Relaxed structures from a DFT study of these cases:
- SnCl4 adsorbed on dried amorphous SiO2, with strained, exposed Si and 1.4 free OH per nm²
- the reaction SnCl4 → SnCl3* + Cl* on dried amorphous SiO2, with strained, exposed Si and 1.4 free OH per nm²
- the reaction SnCl4 → SnCl3* + Cl* (opening one of the surface's Si-O bonds) on dried amorphous SiO2, with strained, exposed Si and 1.4 free OH per nm²
- the reaction O-H* + SnCl4 → O-SnCl3* + HCl on dried amorphous SiO2, with strained, exposed Si and 1.4 free OH per nm²

They can include metastable forms and reference structures, such as a clean host or a free molecule. Learned potentials proposed many of the starting structures, and made any amorphous part.

A slab (Cl4H8O58Si29Sn), relaxed in r2SCAN+rVV10 with the first 34 atoms held:
100
Lattice="12.0481 0 0 -0.1842 12.0409 0 0 0 27.5" pbc="T T F"
H 6.495 8.504 6
H 1.397 2.37 6.221
H 5.891 4.253 6.189
H 11.44 11.547 6.236
O 0.269 11.59 6.618
O 0.771 2.226 6.933
O 8.161 3.645 7.092
H 10.634 4.226 7.212
Si 6.606 3.958 7.436
Si 6.571 8.685 7.449
Si 0.771 0.764 7.654
O 7.192 10.182 7.744
H 2.94 4.14 7.884
Si 9.444 3.98 8.027
O 5.941 2.668 8.148
O 7.549 7.546 8.092
O 5.076 8.57 8.086
O 2.237 0.405 8.21
O 6.488 5.182 8.481
O 9.145 0.083 8.704
O 11.695 0.874 8.784
O 9.067 5.368 8.81
O 3.884 10.753 8.875
O 9.703 2.679 8.951
Si 7.654 6.183 8.968
Si 7.948 10.878 9
Si 3.326 0.06 9.346
Si 10.2 1.178 9.301
Si 4.285 9.267 9.312
O 8.806 9.659 9.647
O 2.968 8.441 9.835
O 6.863 11.426 10.101
O 5.329 9.28 10.562
O 2.308 11.819 10.685
Si 2.976 4.293 9.357
O 3.062 5.886 9.526
Si 5.34 2.507 9.635
O 4.484 1.143 9.651
O 4.334 3.7 10.006
O 1.745 3.639 10.21
O 6.592 2.652 10.649
O 7.392 6.402 10.553
Si 2.861 7.043 10.607
O 10.466 1.075 10.868
O 1.408 6.807 11.287
Si 9.114 9.53 11.276
O 9.175 3.245 11.542
O 4.099 7.125 11.663
O 10.529 10.165 11.726
Si 7.071 11.623 11.681
O 8.116 0.938 11.848
Si 7.739 2.516 11.755
Si 1.371 3.321 11.77
O 9.015 7.997 11.785
Si 10.46 2.293 11.924
O 11.813 3.154 11.883
Si 7.738 7.014 12.007
Si 5.05 8.422 11.958
O 7.956 10.337 12.083
Si 2.032 0.294 12.163
O 2.098 1.933 12.231
O 6.456 7.869 12.529
O 0.315 11.911 12.497
O 5.794 11.925 12.641
O 1.782 4.63 12.678
Si 1.21 6.17 12.771
O 4.32 9.386 13.02
Si 11.343 10.756 13.01
O 8.074 5.899 13.143
O 7.232 2.968 13.194
O 10.207 1.583 13.332
O 2.827 11.633 13.251
O 11.745 6.122 13.359
O 0.226 9.549 13.557
O 1.947 7.304 13.703
Si 3.611 10.437 14.029
O 10.261 11.32 14.143
Si 9.336 0.511 14.232
Si 6.261 0.08 14.276
O 7.694 11.707 14.312
Cl 4.735 5.189 14.392
Si 1.204 8.583 14.428
Si 8.314 5.64 14.734
Si 7.543 2.627 14.753
O 2.469 9.566 14.87
O 4.849 11.189 14.862
O 6.258 1.574 14.987
Si 11.423 6.351 14.961
O 9.8 6.185 15.105
O 8.822 1.728 15.251
O 7.88 4.155 15.269
O 0.091 7.794 15.379
O 7.261 6.586 15.606
H 7.429 7.535 15.661
O -0.008 5.175 15.874
H 0.871 5.309 16.249
Sn 5.042 6.266 16.414
Cl 5.339 8.572 16.553
Cl 2.805 6.28 17.179
Cl 6.03 4.991 18.055

A slab (Cl4H8O58Si29Sn), relaxed in r2SCAN+rVV10 with the first 34 atoms held:
100
Lattice="12.0481 0 0 -0.1842 12.0409 0 0 0 27.5" pbc="T T F"
H 6.495 8.504 6
H 1.397 2.37 6.221
H 5.891 4.253 6.189
H 11.44 11.547 6.236
O 0.269 11.59 6.618
O 0.771 2.226 6.933
O 8.161 3.645 7.092
H 10.634 4.226 7.212
Si 6.606 3.958 7.436
Si 6.571 8.685 7.449
Si 0.771 0.764 7.654
O 7.192 10.182 7.744
H 2.94 4.14 7.884
Si 9.444 3.98 8.027
O 5.941 2.668 8.148
O 7.549 7.546 8.092
O 5.076 8.57 8.086
O 2.237 0.405 8.21
O 6.488 5.182 8.481
O 9.145 0.083 8.704
O 11.695 0.874 8.784
O 9.067 5.368 8.81
O 3.884 10.753 8.875
O 9.703 2.679 8.951
Si 7.654 6.183 8.968
Si 7.948 10.878 9
Si 3.326 0.06 9.346
Si 10.2 1.178 9.301
Si 4.285 9.267 9.312
O 8.806 9.659 9.647
O 2.968 8.441 9.835
O 6.863 11.426 10.101
O 5.329 9.28 10.562
O 2.308 11.819 10.685
Si 2.927 4.273 9.347
O 2.949 5.872 9.459
O 4.482 1.158 9.657
Si 5.336 2.534 9.667
O 4.307 3.725 9.985
O 1.716 3.584 10.21
O 7.373 6.437 10.532
Si 2.853 7.016 10.566
O 6.473 2.717 10.84
O 10.371 1.062 10.882
O 1.422 6.798 11.297
Si 9.179 9.553 11.253
O 4.167 7.003 11.537
O 9.069 3.231 11.627
O 9.05 8.025 11.733
O 10.611 10.151 11.689
Si 7.062 11.574 11.677
Si 1.332 3.272 11.773
Si 10.374 2.279 11.944
O 11.764 3.091 11.894
Si 5.036 8.344 11.896
O 7.945 0.955 11.965
Si 7.629 2.542 11.964
Si 7.76 7.072 11.961
O 8.073 10.395 12.088
Si 2.055 0.252 12.184
O 2.085 1.899 12.255
O 6.463 7.897 12.501
O 5.736 11.607 12.591
O 0.346 11.869 12.563
O 1.744 4.593 12.662
Si 1.232 6.151 12.778
O 4.129 9.196 12.903
O 8.163 5.956 13.046
Si 11.354 10.71 13.029
O 2.898 11.549 13.208
O 10.097 1.56 13.348
O 11.792 6.145 13.418
O 7.31 2.912 13.527
O 0.207 9.481 13.587
O 1.999 7.276 13.691
Si 3.583 10.271 13.967
O 10.212 11.272 14.117
Si 5.952 11.834 14.211
Si 9.281 0.451 14.26
Si 1.246 8.543 14.431
O 7.596 11.736 14.369
Si 8.587 5.868 14.612
O 5.595 1.212 14.755
O 4.89 10.749 14.838
O 9.053 4.307 14.878
O 2.463 9.523 14.896
Si 8.13 2.974 14.952
Si 11.433 6.498 14.993
O 9.845 6.807 14.977
Cl 3.82 4.086 15.259
O 8.915 1.617 15.4
O 0.266 7.784 15.49
H 6.541 5.912 15.557
O 7.388 6.363 15.567
Cl 2.101 0.963 15.724
Sn 4.205 1.916 15.929
H 11.269 4.49 15.925
O 11.82 5.276 15.975
Cl 6.885 3.359 16.54
Cl 4.646 1.466 18.138

A slab (Cl4H8O58Si29Sn), relaxed in r2SCAN+rVV10 with the first 34 atoms held:
100
Lattice="12.0481 0 0 -0.1842 12.0409 0 0 0 27.5" pbc="T T F"
H 6.495 8.504 6
H 1.397 2.37 6.221
H 5.891 4.253 6.189
H 11.44 11.547 6.236
O 0.269 11.59 6.618
O 0.771 2.226 6.933
O 8.161 3.645 7.092
H 10.634 4.226 7.212
Si 6.606 3.958 7.436
Si 6.571 8.685 7.449
Si 0.771 0.764 7.654
O 7.192 10.182 7.744
H 2.94 4.14 7.884
Si 9.444 3.98 8.027
O 5.941 2.668 8.148
O 7.549 7.546 8.092
O 5.076 8.57 8.086
O 2.237 0.405 8.21
O 6.488 5.182 8.481
O 9.145 0.083 8.704
O 11.695 0.874 8.784
O 9.067 5.368 8.81
O 3.884 10.753 8.875
O 9.703 2.679 8.951
Si 7.654 6.183 8.968
Si 7.948 10.878 9
Si 3.326 0.06 9.346
Si 10.2 1.178 9.301
Si 4.285 9.267 9.312
O 8.806 9.659 9.647
O 2.968 8.441 9.835
O 6.863 11.426 10.101
O 5.329 9.28 10.562
O 2.308 11.819 10.685
Si 2.978 4.294 9.356
O 3.066 5.886 9.525
Si 5.341 2.506 9.635
O 4.484 1.143 9.652
O 4.336 3.7 10.006
O 1.747 3.637 10.206
O 6.595 2.647 10.646
O 7.39 6.403 10.552
Si 2.863 7.042 10.607
O 10.466 1.075 10.869
O 1.412 6.796 11.288
Si 9.114 9.529 11.276
O 9.177 3.246 11.54
O 4.101 7.126 11.663
O 10.532 10.159 11.729
Si 7.072 11.625 11.681
Si 7.74 2.519 11.754
Si 1.376 3.32 11.767
O 9.014 7.997 11.784
O 8.119 0.94 11.856
Si 10.462 2.296 11.921
O 11.815 3.158 11.882
Si 7.734 7.016 12.006
Si 5.049 8.425 11.959
O 7.96 10.342 12.084
Si 2.03 0.289 12.163
O 2.094 1.929 12.229
O 6.457 7.876 12.527
O 0.313 11.907 12.498
O 5.793 11.93 12.638
O 1.794 4.623 12.677
Si 1.224 6.163 12.776
O 4.319 9.39 13.021
Si 11.341 10.752 13.015
O 8.068 5.9 13.139
O 7.231 2.978 13.191
O 10.215 1.594 13.336
O 2.822 11.63 13.252
O 11.759 6.099 13.367
O 0.22 9.549 13.578
O 1.95 7.311 13.694
Si 3.609 10.437 14.033
O 10.253 11.325 14.14
Si 9.33 0.518 14.224
Si 6.256 0.087 14.273
O 7.69 11.716 14.313
Cl 4.761 5.258 14.431
Si 1.207 8.576 14.435
Si 7.536 2.64 14.75
Si 8.298 5.657 14.733
O 2.47 9.564 14.875
O 4.843 11.2 14.859
O 6.255 1.583 14.983
Si 11.422 6.347 14.96
O 9.797 6.18 15.097
O 8.821 1.741 15.244
O 7.882 4.164 15.27
O 0.094 7.776 15.378
O 7.278 6.614 15.611
H 7.463 7.559 15.674
O 0.061 5.232 15.907
H 11.662 4.393 16.03
Sn 5.016 6.347 16.462
Cl 5.421 8.644 16.565
Cl 2.803 6.396 17.174
Cl 6.047 5.069 18.082

A slab (Cl4H8O58Si29Sn), relaxed in r2SCAN+rVV10 with the first 34 atoms held:
100
Lattice="12.0481 0 0 -0.1842 12.0409 0 0 0 27.5" pbc="T T F"
H 6.495 8.504 6
H 1.397 2.37 6.221
H 5.891 4.253 6.189
H 11.44 11.547 6.236
O 0.269 11.59 6.618
O 0.771 2.226 6.933
O 8.161 3.645 7.092
H 10.634 4.226 7.212
Si 6.606 3.958 7.436
Si 6.571 8.685 7.449
Si 0.771 0.764 7.654
O 7.192 10.182 7.744
H 2.94 4.14 7.884
Si 9.444 3.98 8.027
O 5.941 2.668 8.148
O 7.549 7.546 8.092
O 5.076 8.57 8.086
O 2.237 0.405 8.21
O 6.488 5.182 8.481
O 9.145 0.083 8.704
O 11.695 0.874 8.784
O 9.067 5.368 8.81
O 3.884 10.753 8.875
O 9.703 2.679 8.951
Si 7.654 6.183 8.968
Si 7.948 10.878 9
Si 3.326 0.06 9.346
Si 10.2 1.178 9.301
Si 4.285 9.267 9.312
O 8.806 9.659 9.647
O 2.968 8.441 9.835
O 6.863 11.426 10.101
O 5.329 9.28 10.562
O 2.308 11.819 10.685
Si 2.974 4.296 9.354
O 3.063 5.888 9.527
Si 5.338 2.508 9.635
O 4.485 1.142 9.652
O 4.328 3.698 10.004
O 1.736 3.644 10.198
O 6.589 2.656 10.649
O 7.396 6.406 10.554
Si 2.863 7.043 10.609
O 10.461 1.075 10.869
O 1.41 6.806 11.291
Si 9.112 9.533 11.277
O 9.171 3.249 11.538
O 4.098 7.124 11.67
O 10.527 10.175 11.725
Si 7.069 11.628 11.681
Si 7.733 2.526 11.758
Si 1.372 3.32 11.759
O 9.017 8.003 11.786
O 8.108 0.946 11.854
Si 10.455 2.298 11.92
O 11.814 3.15 11.879
Si 7.744 7.012 12.013
Si 5.051 8.423 11.957
O 7.957 10.345 12.085
Si 2.034 0.298 12.161
O 2.113 1.937 12.209
O 6.458 7.873 12.527
O 0.315 11.923 12.491
O 5.793 11.925 12.645
O 1.791 4.625 12.669
Si 1.217 6.162 12.772
O 4.312 9.39 13.012
Si 11.34 10.769 13.007
O 8.082 5.905 13.148
O 7.224 2.985 13.194
O 10.199 1.589 13.328
O 2.828 11.646 13.258
O 11.752 6.088 13.361
O 0.232 9.563 13.546
O 1.937 7.305 13.705
Si 3.61 10.44 14.026
O 10.261 11.331 14.145
Si 9.331 0.521 14.233
Si 6.263 0.081 14.278
O 7.696 11.709 14.32
Si 1.197 8.589 14.418
Si 7.539 2.654 14.755
Si 8.262 5.695 14.769
Si 11.405 6.36 14.94
O 2.47 9.564 14.871
O 4.862 11.166 14.864
O 6.258 1.579 14.98
O 9.797 6.182 15.12
O 8.817 1.743 15.247
Cl 0.656 1.977 15.224
O 7.858 4.175 15.281
Cl 3.682 4.377 15.415
O 0.065 7.81 15.362
H 7.253 7.57 15.456
O 7.225 6.622 15.595
O 0.114 5.198 15.795
Sn 2.314 2.903 16.513
H 0.135 5.276 16.754
Cl 3.586 1.147 17.279
Cl 1.424 3.915 18.398

A slab (Cl4H8O58Si29Sn), relaxed in r2SCAN+rVV10 with the first 34 atoms held:
100
Lattice="12.0481 0 0 -0.1842 12.0409 0 0 0 27.5" pbc="T T F"
H 6.495 8.504 6
H 1.397 2.37 6.221
H 5.891 4.253 6.189
H 11.44 11.547 6.236
O 0.269 11.59 6.618
O 0.771 2.226 6.933
O 8.161 3.645 7.092
H 10.634 4.226 7.212
Si 6.606 3.958 7.436
Si 6.571 8.685 7.449
Si 0.771 0.764 7.654
O 7.192 10.182 7.744
H 2.94 4.14 7.884
Si 9.444 3.98 8.027
O 5.941 2.668 8.148
O 7.549 7.546 8.092
O 5.076 8.57 8.086
O 2.237 0.405 8.21
O 6.488 5.182 8.481
O 9.145 0.083 8.704
O 11.695 0.874 8.784
O 9.067 5.368 8.81
O 3.884 10.753 8.875
O 9.703 2.679 8.951
Si 7.654 6.183 8.968
Si 7.948 10.878 9
Si 3.326 0.06 9.346
Si 10.2 1.178 9.301
Si 4.285 9.267 9.312
O 8.806 9.659 9.647
O 2.968 8.441 9.835
O 6.863 11.426 10.101
O 5.329 9.28 10.562
O 2.308 11.819 10.685
Si 2.976 4.295 9.356
O 3.073 5.887 9.52
Si 5.34 2.507 9.637
O 4.485 1.142 9.652
O 4.331 3.697 10.006
O 1.742 3.65 10.211
O 7.392 6.403 10.553
Si 2.864 7.041 10.602
O 6.586 2.654 10.658
O 10.47 1.072 10.869
O 1.404 6.801 11.266
Si 9.111 9.529 11.277
O 9.175 3.244 11.527
O 4.097 7.125 11.664
O 10.526 10.169 11.73
Si 7.072 11.623 11.68
O 8.122 0.935 11.835
Si 7.743 2.513 11.754
Si 1.366 3.325 11.769
O 9.016 7.997 11.784
Si 10.454 2.293 11.92
O 11.809 3.152 11.886
Si 7.74 7.009 12.012
Si 5.051 8.421 11.956
O 7.953 10.336 12.085
Si 2.033 0.298 12.162
O 2.098 1.938 12.226
O 6.456 7.871 12.526
O 0.315 11.92 12.499
O 5.795 11.932 12.641
O 1.753 4.636 12.684
Si 1.188 6.18 12.752
O 4.318 9.39 13.013
Si 11.343 10.762 13.01
O 8.071 5.901 13.146
O 7.262 2.95 13.204
O 10.197 1.598 13.337
O 11.719 6.15 13.328
O 2.828 11.64 13.254
O 0.232 9.56 13.558
O 1.937 7.308 13.68
Cl 4.75 4.8 13.986
Si 3.613 10.439 14.024
O 10.265 11.329 14.147
Si 9.336 0.516 14.238
Si 6.262 0.084 14.275
O 7.696 11.714 14.308
Si 1.206 8.582 14.42
Si 7.558 2.64 14.769
Si 8.262 5.689 14.764
Si 11.399 6.371 14.933
O 2.476 9.56 14.869
O 4.86 11.173 14.862
O 6.262 1.578 14.988
O 9.792 6.179 15.107
O 8.83 1.722 15.275
O 7.906 4.16 15.275
O 0.088 7.793 15.366
H 7.226 7.541 15.491
O 7.217 6.589 15.612
O 0.115 5.259 15.833
Cl 2.313 2.746 15.89
H 11.799 4.372 15.873
Sn 3.886 4.423 16.078
Cl 3.068 6.383 16.94
Cl 5.491 3.664 17.544

A slab (Cl3H7O58Si29Sn), relaxed in r2SCAN+rVV10 with the first 34 atoms held:
98
Lattice="12.0481 0 0 -0.1842 12.0409 0 0 0 27.5" pbc="T T F"
H 6.495 8.504 6
H 1.397 2.37 6.221
H 5.891 4.253 6.189
H 11.44 11.547 6.236
O 0.269 11.59 6.618
O 0.771 2.226 6.933
O 8.161 3.645 7.092
H 10.634 4.226 7.212
Si 6.606 3.958 7.436
Si 6.571 8.685 7.449
Si 0.771 0.764 7.654
O 7.192 10.182 7.744
H 2.94 4.14 7.884
Si 9.444 3.98 8.027
O 5.941 2.668 8.148
O 7.549 7.546 8.092
O 5.076 8.57 8.086
O 2.237 0.405 8.21
O 6.488 5.182 8.481
O 9.145 0.083 8.704
O 11.695 0.874 8.784
O 9.067 5.368 8.81
O 3.884 10.753 8.875
O 9.703 2.679 8.951
Si 7.654 6.183 8.968
Si 7.948 10.878 9
Si 3.326 0.06 9.346
Si 10.2 1.178 9.301
Si 4.285 9.267 9.312
O 8.806 9.659 9.647
O 2.968 8.441 9.835
O 6.863 11.426 10.101
O 5.329 9.28 10.562
O 2.308 11.819 10.685
Si 2.977 4.293 9.355
O 3.064 5.886 9.521
Si 5.34 2.507 9.635
O 4.484 1.143 9.652
O 4.333 3.699 10.005
O 1.744 3.64 10.207
O 6.592 2.649 10.647
O 7.398 6.401 10.554
Si 2.863 7.041 10.603
O 10.467 1.078 10.869
O 1.407 6.804 11.279
Si 9.11 9.528 11.277
O 9.172 3.245 11.543
O 4.097 7.12 11.664
O 10.523 10.172 11.724
Si 7.07 11.622 11.682
Si 7.736 2.517 11.756
Si 1.37 3.321 11.766
O 9.017 7.997 11.784
O 8.114 0.938 11.852
Si 10.459 2.297 11.924
O 11.812 3.161 11.882
Si 7.744 7.008 12.014
Si 5.052 8.416 11.954
O 7.952 10.336 12.084
Si 2.033 0.292 12.163
O 2.093 1.932 12.23
O 6.451 7.855 12.525
O 0.321 11.902 12.505
O 5.793 11.92 12.645
O 1.792 4.629 12.676
Si 1.216 6.169 12.762
O 4.316 9.379 13.016
Si 11.335 10.755 13.012
O 8.086 5.892 13.144
O 7.223 2.972 13.192
O 2.839 11.641 13.248
O 10.213 1.587 13.333
O 11.756 6.116 13.358
O 0.206 9.536 13.557
O 1.953 7.306 13.692
Si 3.615 10.437 14.021
O 10.26 11.325 14.146
Si 9.335 0.518 14.231
Si 6.264 0.071 14.279
O 7.698 11.712 14.314
Si 1.202 8.582 14.415
Si 7.532 2.634 14.751
Cl 4.412 4.98 14.76
Si 8.303 5.682 14.753
O 2.458 9.576 14.857
O 4.856 11.168 14.866
O 6.253 1.569 14.986
Si 11.433 6.337 14.959
O 9.829 6.122 15.113
O 8.818 1.743 15.243
O 7.826 4.169 15.28
O 0.117 7.775 15.386
O 7.329 6.688 15.574
O 0.041 5.169 15.871
H 0.907 5.329 16.247
Sn 5.63 6.149 16.327
Cl 4.542 8.086 16.888
Cl 5.915 4.861 18.206
